Relaxed surfaces of Ti5CN4 (R-3m)

Miller indices refer to the conventional cell with roughly a = 3.0 Å, c = 36.9 Å. A slab's termination, or an adsorbate's site, needn't be the most stable one. Unless it was free, the lattice is the bulk crystal's, which may come from another functional.

A (1 0 -1 10) slab with H added as an adsorbate (C8HN32Ti40), relaxed in r2SCAN with the first 40 atoms held:
81
Lattice="6.0147 0 0 0 15.0275 0 0 0 21.1293" pbc="T T F"
N 0 0.004 6.113
N 3.007 0.004 6.113
N 0 2.987 6.112
N 3.007 2.987 6.112
N 0 5.938 6.123
N 3.007 5.938 6.123
C 0 8.987 6.054
C 3.007 8.987 6.054
N 0 12.073 6.095
N 3.007 12.073 6.095
Ti 1.504 7.502 6.235
Ti 4.511 7.502 6.235
Ti 1.504 10.513 6.196
Ti 4.511 10.513 6.196
Ti 1.504 1.49 6.284
Ti 4.511 1.49 6.284
Ti 1.504 4.477 6.277
Ti 4.511 4.477 6.277
Ti 1.504 13.531 6.272
Ti 4.511 13.531 6.272
N 1.504 1.492 8.235
N 4.511 1.492 8.235
N 1.504 4.49 8.217
N 4.511 4.49 8.217
N 1.504 7.481 8.201
N 4.511 7.481 8.201
C 1.504 10.507 8.21
C 4.511 10.507 8.21
N 1.504 13.533 8.221
N 4.511 13.533 8.221
Ti 0 0.011 8.312
Ti 3.007 0.011 8.312
Ti 0 2.981 8.313
Ti 3.007 2.981 8.313
Ti 0 5.992 8.318
Ti 3.007 5.992 8.318
Ti 0 9.015 8.282
Ti 3.007 9.015 8.282
Ti 0 11.993 8.29
Ti 3.007 11.993 8.29
Ti 1.504 1.5 10.312
Ti 4.511 1.503 10.31
Ti 1.504 4.51 10.317
Ti 4.511 4.512 10.314
Ti 1.504 7.478 10.317
Ti 4.511 7.471 10.318
Ti 1.504 10.514 10.333
Ti 4.511 10.513 10.338
Ti 1.504 13.496 10.34
Ti 4.511 13.502 10.341
N 3.008 0.008 10.422
N 6.014 0.008 10.422
N 0 3.002 10.409
N 3.007 3.002 10.409
N 0.001 5.995 10.394
N 3.006 5.995 10.394
N 3.008 8.977 10.402
N 6.014 8.977 10.402
C 3.009 12.005 10.418
C 6.013 12.005 10.418
Ti 0.003 5.996 12.346
Ti 3.005 5.996 12.346
Ti 0.043 0.028 12.366
Ti 2.965 0.028 12.366
Ti 3.012 3.021 12.352
Ti 6.01 3.021 12.352
Ti 3.011 8.968 12.355
Ti 6.011 8.968 12.355
Ti 0.03 11.961 12.417
Ti 2.978 11.961 12.417
N 1.504 1.54 12.517
N 4.511 1.553 12.517
N 1.504 4.502 12.519
N 4.511 4.502 12.517
N 1.504 7.479 12.521
N 4.511 7.481 12.518
N 1.504 10.444 12.545
N 4.511 10.428 12.536
C 1.504 13.526 12.571
C 4.511 13.513 12.666
H 4.511 13.77 13.756

A (1 0 -1 10) slab with H added as an adsorbate (C8HN32Ti40), relaxed in r2SCAN with the first 40 atoms held:
81
Lattice="6.0147 0 0 0 15.0275 0 0 0 21.1293" pbc="T T F"
N 0 0.004 6.113
N 3.007 0.004 6.113
N 0 2.987 6.112
N 3.007 2.987 6.112
N 0 5.938 6.123
N 3.007 5.938 6.123
C 0 8.987 6.054
C 3.007 8.987 6.054
N 0 12.073 6.095
N 3.007 12.073 6.095
Ti 1.504 7.502 6.235
Ti 4.511 7.502 6.235
Ti 1.504 10.513 6.196
Ti 4.511 10.513 6.196
Ti 1.504 1.49 6.284
Ti 4.511 1.49 6.284
Ti 1.504 4.477 6.277
Ti 4.511 4.477 6.277
Ti 1.504 13.531 6.272
Ti 4.511 13.531 6.272
N 1.504 1.492 8.235
N 4.511 1.492 8.235
N 1.504 4.49 8.217
N 4.511 4.49 8.217
N 1.504 7.481 8.201
N 4.511 7.481 8.201
C 1.504 10.507 8.21
C 4.511 10.507 8.21
N 1.504 13.533 8.221
N 4.511 13.533 8.221
Ti 0 0.011 8.312
Ti 3.007 0.011 8.312
Ti 0 2.981 8.313
Ti 3.007 2.981 8.313
Ti 0 5.992 8.318
Ti 3.007 5.992 8.318
Ti 0 9.015 8.282
Ti 3.007 9.015 8.282
Ti 0 11.993 8.29
Ti 3.007 11.993 8.29
Ti 1.501 1.495 10.314
Ti 4.514 1.495 10.314
Ti 1.477 4.535 10.33
Ti 4.538 4.535 10.33
Ti 1.478 7.452 10.332
Ti 4.536 7.452 10.332
Ti 1.501 10.52 10.34
Ti 4.513 10.52 10.34
Ti 1.503 13.499 10.35
Ti 4.511 13.499 10.35
N 0 0.007 10.428
N 3.007 0.009 10.427
N 0 2.999 10.415
N 3.007 3.007 10.411
N 0 5.997 10.404
N 3.007 5.995 10.405
N 0 8.98 10.411
N 3.007 8.972 10.408
C 0 12.006 10.419
C 3.007 12.006 10.418
Ti 3.007 3.009 12.346
Ti 0 3.014 12.362
Ti 3.007 5.997 12.366
Ti 0 8.979 12.368
Ti 3.007 8.984 12.352
Ti 0 12.001 12.436
Ti 3.007 12.001 12.433
Ti 0 15.014 12.398
Ti 3.007 15.014 12.395
N 1.504 1.546 12.507
N 4.511 1.546 12.507
N 1.514 4.49 12.492
N 4.501 4.49 12.492
N 1.515 7.497 12.491
N 4.5 7.497 12.491
N 1.504 10.445 12.53
N 4.511 10.445 12.53
Ti 0 5.996 12.58
C 1.504 13.526 12.573
C 4.511 13.526 12.573
H 0 6.005 14.335

A (1 0 -1 10) slab with H added as an adsorbate (C8HN32Ti40), relaxed in HSE06+D4 with the first 40 atoms held:
81
Lattice="6.0147 0 0 0 15.0275 0 0 0 21.1293" pbc="T T F"
N 0 0.004 6.113
N 3.007 0.004 6.113
N 0 2.987 6.112
N 3.007 2.987 6.112
N 0 5.938 6.123
N 3.007 5.938 6.123
C 0 8.987 6.054
C 3.007 8.987 6.054
N 0 12.073 6.095
N 3.007 12.073 6.095
Ti 1.504 7.502 6.235
Ti 4.511 7.502 6.235
Ti 1.504 10.513 6.196
Ti 4.511 10.513 6.196
Ti 1.504 1.49 6.284
Ti 4.511 1.49 6.284
Ti 1.504 4.477 6.277
Ti 4.511 4.477 6.277
Ti 1.504 13.531 6.272
Ti 4.511 13.531 6.272
N 1.504 1.492 8.235
N 4.511 1.492 8.235
N 1.504 4.49 8.217
N 4.511 4.49 8.217
N 1.504 7.481 8.201
N 4.511 7.481 8.201
C 1.504 10.507 8.21
C 4.511 10.507 8.21
N 1.504 13.533 8.221
N 4.511 13.533 8.221
Ti 0 0.011 8.312
Ti 3.007 0.011 8.312
Ti 0 2.981 8.313
Ti 3.007 2.981 8.313
Ti 0 5.992 8.318
Ti 3.007 5.992 8.318
Ti 0 9.015 8.282
Ti 3.007 9.015 8.282
Ti 0 11.993 8.29
Ti 3.007 11.993 8.29
Ti 1.504 1.5 10.261
Ti 4.511 1.502 10.259
Ti 1.504 4.515 10.266
Ti 4.511 4.512 10.262
Ti 1.504 7.468 10.272
Ti 4.511 7.458 10.272
Ti 1.504 10.518 10.297
Ti 4.511 10.517 10.303
Ti 1.504 13.494 10.297
Ti 4.511 13.498 10.301
N 0 0.009 10.387
N 3.007 0.009 10.387
N 0.001 3 10.373
N 3.007 3 10.373
N 0.001 5.995 10.353
N 3.006 5.995 10.353
N 3.009 8.976 10.362
N 6.013 8.976 10.362
C 0 12.004 10.383
C 3.008 12.004 10.383
Ti 0.043 0.035 12.294
Ti 2.964 0.035 12.294
Ti 3.012 3.023 12.279
Ti 6.01 3.023 12.279
Ti 0.003 5.989 12.271
Ti 3.005 5.989 12.271
Ti 3.012 8.963 12.282
Ti 6.01 8.963 12.282
Ti 0.034 11.966 12.35
Ti 2.973 11.966 12.35
N 1.504 1.545 12.453
N 4.511 1.558 12.452
N 1.504 4.501 12.451
N 4.511 4.5 12.452
N 1.504 7.478 12.455
N 4.511 7.479 12.451
N 1.504 10.437 12.473
N 4.511 10.417 12.468
C 1.504 13.526 12.505
C 4.511 13.516 12.585
H 4.511 13.675 13.689

A (1 0 -1 10) slab with H added as an adsorbate (C8HN32Ti40), relaxed in HSE06+D4 with the first 40 atoms held:
81
Lattice="6.0147 0 0 0 15.0275 0 0 0 21.1293" pbc="T T F"
N 0 0.004 6.113
N 3.007 0.004 6.113
N 0 2.987 6.112
N 3.007 2.987 6.112
N 0 5.938 6.123
N 3.007 5.938 6.123
C 0 8.987 6.054
C 3.007 8.987 6.054
N 0 12.073 6.095
N 3.007 12.073 6.095
Ti 1.504 7.502 6.235
Ti 4.511 7.502 6.235
Ti 1.504 10.513 6.196
Ti 4.511 10.513 6.196
Ti 1.504 1.49 6.284
Ti 4.511 1.49 6.284
Ti 1.504 4.477 6.277
Ti 4.511 4.477 6.277
Ti 1.504 13.531 6.272
Ti 4.511 13.531 6.272
N 1.504 1.492 8.235
N 4.511 1.492 8.235
N 1.504 4.49 8.217
N 4.511 4.49 8.217
N 1.504 7.481 8.201
N 4.511 7.481 8.201
C 1.504 10.507 8.21
C 4.511 10.507 8.21
N 1.504 13.533 8.221
N 4.511 13.533 8.221
Ti 0 0.011 8.312
Ti 3.007 0.011 8.312
Ti 0 2.981 8.313
Ti 3.007 2.981 8.313
Ti 0 5.992 8.318
Ti 3.007 5.992 8.318
Ti 0 9.015 8.282
Ti 3.007 9.015 8.282
Ti 0 11.993 8.29
Ti 3.007 11.993 8.29
Ti 1.501 1.491 10.264
Ti 4.513 1.491 10.264
Ti 1.461 4.542 10.28
Ti 4.554 4.542 10.28
Ti 1.469 7.436 10.288
Ti 4.545 7.436 10.288
Ti 1.501 10.527 10.304
Ti 4.514 10.527 10.304
Ti 1.506 13.496 10.31
Ti 4.508 13.496 10.31
N 0 0.003 10.399
N 3.007 0.008 10.395
N 0 2.991 10.382
N 3.007 3.009 10.377
N 0 6 10.379
N 3.007 5.991 10.368
N 0 8.983 10.377
N 3.007 8.97 10.376
C 0 12.007 10.387
C 3.007 12.005 10.386
Ti 0 3.007 12.292
Ti 3.007 3.009 12.276
Ti 3.007 5.997 12.292
Ti 0 8.974 12.296
Ti 3.007 8.983 12.284
Ti 0 15.01 12.331
Ti 3.007 15.015 12.328
N 1.504 1.553 12.443
N 4.51 1.553 12.443
N 1.516 4.487 12.428
N 4.499 4.487 12.428
N 1.518 7.496 12.424
N 4.497 7.496 12.424
Ti 0 12.006 12.372
Ti 3.007 12.007 12.371
Ti 0 5.985 12.497
N 1.505 10.434 12.463
N 4.51 10.434 12.463
C 1.503 13.527 12.507
C 4.511 13.527 12.507
H 0 6.011 14.241
